Relaxed structures: R3m MoS2(0001) on Fm-3m CeO2(111)

4 cells of MoS2(0001) on 3 of CeO2(111), with [11-20] along [1-21]; the film is strained by +4.5% and +4.5% in the plane and −2.0% along its normal. The learned potential PET-MAD placed the film on the substrate, for up to three pairs of terminations. DFT then relaxed up to 6 Å on each side of the interface, with the rest of the substrate held and the rest of the film rigid, and the same atoms of each slab alone.

The strained slab of R3m MoS2(0001) alone (16 Mo and 32 S atoms), relaxed in r2SCAN+rVV10:
48
Lattice="0 6.6408 0 -5.7511 -3.3204 0 0 0 34.56" pbc="T T F"
S -4.765 -2.716 6.669
S -1.889 -1.056 6.669
S -4.764 0.605 6.669
S -1.889 2.265 6.669
Mo -3.806 -1.056 8.181
Mo -0.931 0.604 8.181
Mo -3.806 2.265 8.181
Mo -0.93 3.925 8.181
S -4.765 -2.716 9.692
S -1.889 -1.056 9.692
S -4.764 0.605 9.692
S -1.889 2.265 9.692
S -5.726 -1.049 12.728
S -2.85 0.612 12.728
S -5.726 2.272 12.728
S -2.85 3.932 12.728
Mo -4.768 -2.708 14.244
Mo -1.892 -1.047 14.244
Mo -4.768 0.613 14.244
Mo -1.892 2.273 14.244
S -5.726 -1.049 15.759
S -2.85 0.611 15.759
S -5.726 2.271 15.759
S -2.85 3.931 15.759
S -3.808 -1.049 18.807
S -0.933 0.612 18.807
S -3.808 2.272 18.807
S -0.933 3.932 18.807
Mo -5.726 -1.047 20.323
Mo -2.851 0.613 20.323
Mo -5.726 2.273 20.323
Mo -2.851 3.933 20.323
S -3.809 -1.049 21.839
S -0.933 0.611 21.839
S -3.809 2.271 21.839
S -0.933 3.931 21.839
S -4.763 -2.704 24.858
S -1.888 -1.043 24.858
S -4.763 0.617 24.858
S -1.888 2.277 24.858
Mo -3.806 -1.044 26.373
Mo -0.93 0.616 26.373
Mo -3.806 2.276 26.373
Mo -0.93 3.936 26.373
S -4.764 -2.705 27.888
S -1.888 -1.045 27.888
S -4.764 0.615 27.888
S -1.888 2.275 27.888
